Relaxed structures from a DFT study of these cases:
- the etch step (*Ge)2(*SiH)GeH + H(g) → (*Ge)2GeH2 + *SiH• (H• breaking the Ge-Si dimer bond, from the Ge side) on Si0.5Ge0.5(100)-(2×1), with one H on each dimer atom
- the etch step H(g) → H (on its neighbour Si), with the surface's Si-Si parted (the first reaction of H• near the Ge-Si dimer bond of (*Ge)2(*SiH)GeH) on Si0.5Ge0.5(100)-(2×1), with one H on each dimer atom

They can include metastable forms and reference structures, such as a clean host or a free molecule. Learned potentials proposed many of the starting structures, and made any amorphous part.

A slab (Ge28H25Si28, net moment 1 μB), relaxed in r2SCAN+rVV10 with the first 32 atoms held:
81
Lattice="11.0667 0 0 0 11.0667 0 0 0 25" pbc="T T F"
H 3.598 0.842 6.015
H 9.121 0.841 6.006
H 4.704 1.916 6.021
H 10.257 1.954 6.036
H 0.807 3.582 6.037
H 6.372 3.599 6.017
H 1.93 4.685 6.029
H 7.483 4.721 6.046
H 9.133 6.326 6.044
H 3.584 6.371 6
H 4.724 7.488 6.036
H 10.237 7.505 6.044
H 0.831 9.102 6.049
H 6.342 9.119 6.042
H 1.928 10.234 6.017
H 7.467 10.225 6.018
Ge 2.767 0 6.959
Ge 8.3 0 6.959
Si 0 2.767 6.959
Ge 5.533 2.767 6.959
Ge 2.767 5.533 6.959
Si 8.3 5.533 6.959
Si 0 8.3 6.959
Si 5.533 8.3 6.959
Si 1.383 1.383 8.343
Ge 6.917 1.383 8.343
Si 4.15 4.15 8.343
Ge 9.683 4.15 8.343
Si 1.383 6.917 8.343
Si 6.917 6.917 8.343
Ge 4.15 9.683 8.343
Ge 9.683 9.683 8.343
Si 2.741 2.8 9.675
Si 0.034 5.518 9.703
Ge 5.53 5.537 9.722
Ge 2.754 8.278 9.741
Si 8.265 8.286 9.689
Si 5.543 11.064 9.712
Ge 11.064 0.046 9.759
Ge 8.335 2.738 9.788
Ge 4.145 1.409 11.026
Ge 9.642 6.875 11.029
Si 1.364 4.124 11.095
Si 6.934 4.166 11.056
Si 1.397 9.703 11.053
Ge 6.907 9.668 11.125
Si 9.717 1.395 11.232
Ge 4.16 6.921 11.226
Ge 5.579 2.814 12.426
Si 8.241 5.506 12.418
Ge 11.052 8.323 12.36
Si 2.771 11.062 12.355
Si 0.059 2.773 12.554
Ge 2.699 5.484 12.584
Si 5.544 8.339 12.609
Ge 8.329 11.029 12.603
Si 1.46 1.291 13.817
Si 6.964 6.884 13.847
Si 4.082 9.78 13.831
Ge 6.856 1.396 13.937
Ge 9.663 4.208 13.86
Ge 1.283 6.982 13.918
Si 9.779 9.608 13.904
Ge 4.188 4.095 13.952
Si 4.995 0.455 15.114
Si 10.523 6.049 15.135
Ge 8.8 7.788 15.122
Ge 2.268 8.871 15.11
Si 0.513 10.588 15.061
Ge 3.255 2.177 15.15
Si 5.578 5.57 15.181
Ge 8.373 2.722 15.29
H 9.363 1.757 15.967
H 4.792 6.409 16.139
H 7.655 3.503 16.396
H 5.337 0.038 16.505
H 10.867 5.664 16.535
H 0.179 10.988 16.459
H 2.827 2.513 16.587
H 8.386 8.162 16.553
H 2.664 8.532 16.556

A slab (Ge28H25Si28, net moment 1 μB), relaxed in r2SCAN+rVV10 with the first 32 atoms held:
81
Lattice="11.0667 0 0 0 11.0667 0 0 0 25" pbc="T T F"
H 3.598 0.842 6.015
H 9.121 0.841 6.005
H 4.704 1.916 6.021
H 10.257 1.954 6.036
H 0.807 3.582 6.037
H 6.372 3.599 6.016
H 1.93 4.685 6.029
H 7.483 4.721 6.046
H 9.133 6.326 6.044
H 3.584 6.371 6
H 4.724 7.489 6.036
H 10.237 7.505 6.044
H 0.831 9.102 6.049
H 6.342 9.119 6.042
H 1.928 10.234 6.016
H 7.467 10.225 6.018
Ge 2.767 0 6.959
Ge 8.3 0 6.959
Si 0 2.767 6.959
Ge 5.533 2.767 6.959
Ge 2.767 5.533 6.959
Si 8.3 5.533 6.959
Si 0 8.3 6.959
Si 5.533 8.3 6.959
Si 1.383 1.383 8.343
Ge 6.917 1.383 8.343
Si 4.15 4.15 8.343
Ge 9.683 4.15 8.343
Si 1.383 6.917 8.343
Si 6.917 6.917 8.343
Ge 4.15 9.683 8.343
Ge 9.683 9.683 8.343
Si 2.743 2.799 9.674
Si 0.036 5.517 9.705
Ge 5.529 5.538 9.722
Ge 2.753 8.28 9.739
Si 8.267 8.283 9.687
Si 5.544 11.062 9.714
Ge 11.063 0.047 9.759
Ge 8.334 2.739 9.788
Ge 4.145 1.408 11.027
Ge 9.643 6.875 11.03
Si 1.372 4.127 11.096
Si 6.934 4.166 11.056
Si 1.395 9.705 11.052
Ge 6.904 9.662 11.125
Si 9.716 1.398 11.232
Ge 4.157 6.923 11.223
Ge 5.574 2.819 12.425
Si 8.236 5.509 12.418
Ge 11.051 8.325 12.36
Si 2.769 11.063 12.355
Si 0.066 2.771 12.551
Ge 2.704 5.483 12.587
Si 5.542 8.336 12.609
Ge 8.335 11.025 12.602
Si 1.46 1.292 13.819
Si 6.956 6.882 13.849
Si 4.078 9.778 13.829
Ge 6.842 1.39 13.932
Ge 9.667 4.217 13.855
Ge 1.284 6.984 13.917
Si 9.781 9.608 13.907
Ge 4.192 4.107 13.953
Si 4.985 0.453 15.114
Ge 3.255 2.185 15.147
Si 10.525 6.055 15.134
Ge 8.795 7.788 15.12
Ge 2.264 8.874 15.112
Si 0.51 10.593 15.064
Si 5.546 5.605 15.233
Ge 8.358 2.732 15.268
H 9.351 1.768 15.974
H 4.648 6.539 15.975
H 6.342 4.849 16.242
H 5.336 0.037 16.503
H 10.868 5.665 16.533
H 0.177 10.991 16.463
H 2.826 2.513 16.586
H 8.385 8.161 16.553
H 2.662 8.535 16.557
